Relaxed structures: MgS0.875Te0.125/ZnSe0.8125Te0.1875 on Zn0.875Cd0.125Se(001)

Each layer is strained to the substrate's lattice, and an alloy is one quasirandom cell.

Bulk MgS0.875Te0.125, strained in its (001) plane (16 Mg, 14 S and 2 Te atoms), relaxed in r2SCAN+rVV10:
32
Lattice="8.0695 0 0 0 8.0695 0 0 0 11.5885" pbc="T T T"
Mg 0.168 4.038 0.57
Mg 0 0.004 0.743
Mg 3.866 3.87 0.74
Mg 4.035 0.171 0.869
S 1.989 0.029 2.22
S 6.078 0.014 2.235
S 1.972 4.012 2.232
Te 6.094 4.026 2.234
Mg 2.029 6.058 3.613
Mg 2.008 2.015 3.661
Mg 6.053 1.853 3.821
Mg 6.051 6.219 3.817
S 0.038 1.993 5.109
S 3.992 1.997 5.134
S 0.052 6.072 5.117
S 3.991 6.074 5.135
Mg 0.032 0.014 6.501
Mg 0.003 4.014 6.476
Mg 4.033 4.034 6.538
Mg 4.01 0.001 6.557
S 1.991 0.034 7.922
S 6.083 0.04 7.895
S 1.986 3.991 7.915
S 6.082 3.995 7.904
Mg 1.849 6.055 9.218
Mg 6.217 6.052 9.224
Mg 2.01 1.997 9.379
Mg 6.058 2.016 9.395
S 0.018 1.982 10.82
S 4.015 1.985 10.804
S 0.012 6.092 10.811
Te 4.022 6.089 10.807

Bulk ZnSe0.8125Te0.1875, strained in its (001) plane (ZnSe0.8125Te0.1875), relaxed in r2SCAN+rVV10:
{"group": "Pmm2", "cell": {"a": 8.069, "b": 8.069, "c": 11.511}, "sites": [["Se", "1a", 0, 0, 0.4379], ["Se", "1a", 0, 0, 0.9371], ["Se", "1b", 0, 0.5, 0.4375], ["Se", "1b", 0, 0.5, 0.9376], ["Se", "1c", 0.5, 0, 0.4373], ["Se", "4i", 0.243, 0.2473, 0.1899], ["Se", "4i", 0.2444, 0.2485, 0.6849], ["Te", "1c", 0.5, 0, 0.9374], ["Te", "1d", 0.5, 0.5, 0.4371], ["Te", "1d", 0.5, 0.5, 0.938], ["Zn", "2e", 0.2378, 0, 0.8071], ["Zn", "2e", 0.2476, 0, 0.3154], ["Zn", "2f", 0.2377, 0.5, 0.3074], ["Zn", "2f", 0.239, 0.5, 0.8063], ["Zn", "2g", 0, 0.2481, 0.06], ["Zn", "2g", 0, 0.2497, 0.5583], ["Zn", "2h", 0.5, 0.2393, 0.5685], ["Zn", "2h", 0.5, 0.2496, 0.0774]]}

A superlattice of the two layers (24 Mg, 21 S, 20 Se, 7 Te and 24 Zn atoms), relaxed in r2SCAN:
96
Lattice="8.0695 0 0 0 8.0695 0 0 0 34.6599" pbc="T T T"
Mg 0.182 4.037 0.64
Mg 3.848 3.914 0.713
Mg 0.004 8.066 0.831
Mg 4.044 0.091 0.895
Te 6.066 4.029 2.24
S 2.011 0.006 2.275
S 6.069 0.005 2.288
S 1.998 4.02 2.281
Mg 2.019 2.008 3.699
Mg 2.027 6.054 3.694
Mg 6.046 1.869 3.85
Mg 6.048 6.199 3.851
S 0.036 1.994 5.131
S 3.998 1.992 5.175
S 0.04 6.073 5.168
S 3.999 6.072 5.187
Mg 0.022 0.028 6.545
Mg 0.004 4.004 6.51
Mg 4.018 0.001 6.604
Mg 4.033 4.028 6.567
S 1.991 0.038 7.949
S 6.084 0.042 7.942
S 1.989 3.991 7.946
S 6.083 3.994 7.94
Mg 1.863 6.061 9.245
Mg 6.217 6.052 9.267
Mg 2.013 1.995 9.406
Mg 6.063 2.019 9.435
S 0.024 1.989 10.838
S 4.016 1.973 10.83
S 0.021 6.097 10.828
Te 4.025 6.093 10.842
Mg 0.159 4.046 12.169
Mg 0.002 0.011 12.333
Mg 3.867 3.862 12.338
Mg 4.044 0.169 12.502
S 1.981 0.035 13.82
S 6.095 0.031 13.842
S 1.968 4.018 13.828
Te 6.094 4.025 13.838
Mg 2.008 6.069 15.217
Mg 1.981 2.021 15.259
Mg 6.067 1.865 15.441
Mg 6.055 6.225 15.403
S 0.041 2.003 16.735
S 3.981 2.003 16.706
S 0.045 6.093 16.716
S 3.984 6.093 16.699
Zn 0.008 4.042 17.944
Zn 4.018 4.053 17.942
Zn 0.039 0.02 18.004
Zn 3.987 0.01 17.998
Se 6.052 4.027 19.337
Se 2.009 0.021 19.434
Se 6.052 0.029 19.357
Se 2.009 4.027 19.369
Zn 6.123 6.058 20.714
Zn 2.03 2.044 20.831
Zn 6.034 2.033 20.801
Zn 1.937 6.036 20.763
Se 8.059 2.027 22.201
Se 8.053 6.052 22.214
Se 4.04 2.023 22.262
Te 4.043 6.05 22.263
Zn 8.063 0.014 23.611
Zn 8.061 4.029 23.619
Zn 4.036 0.087 23.773
Zn 4.038 3.949 23.776
Se 1.959 0.013 25.096
Se 6.106 0.013 25.102
Se 1.96 4.015 25.097
Se 6.106 4.014 25.101
Zn 1.92 2.013 26.523
Zn 6.15 2.016 26.521
Zn 1.926 6.047 26.499
Zn 6.142 6.043 26.496
Te 4.038 2.014 28.028
Se 8.066 2.016 28.02
Te 4.038 6.036 28.023
Se 8.066 6.041 28.018
Zn 8.048 0.008 29.425
Zn 0.003 4.013 29.445
Zn 4.056 8.058 29.634
Zn 4.04 4.024 29.659
Se 1.957 0.018 30.891
Se 6.115 0.009 30.957
Se 1.959 4.009 30.955
Se 6.119 4.001 30.967
Zn 6.171 6.039 32.333
Zn 1.913 6.083 32.277
Zn 1.988 1.977 32.371
Zn 6.085 2.004 32.423
Se 0.028 1.967 33.845
Se 4.012 1.956 33.782
Se 0.032 6.099 33.832
Te 4.018 6.086 33.783
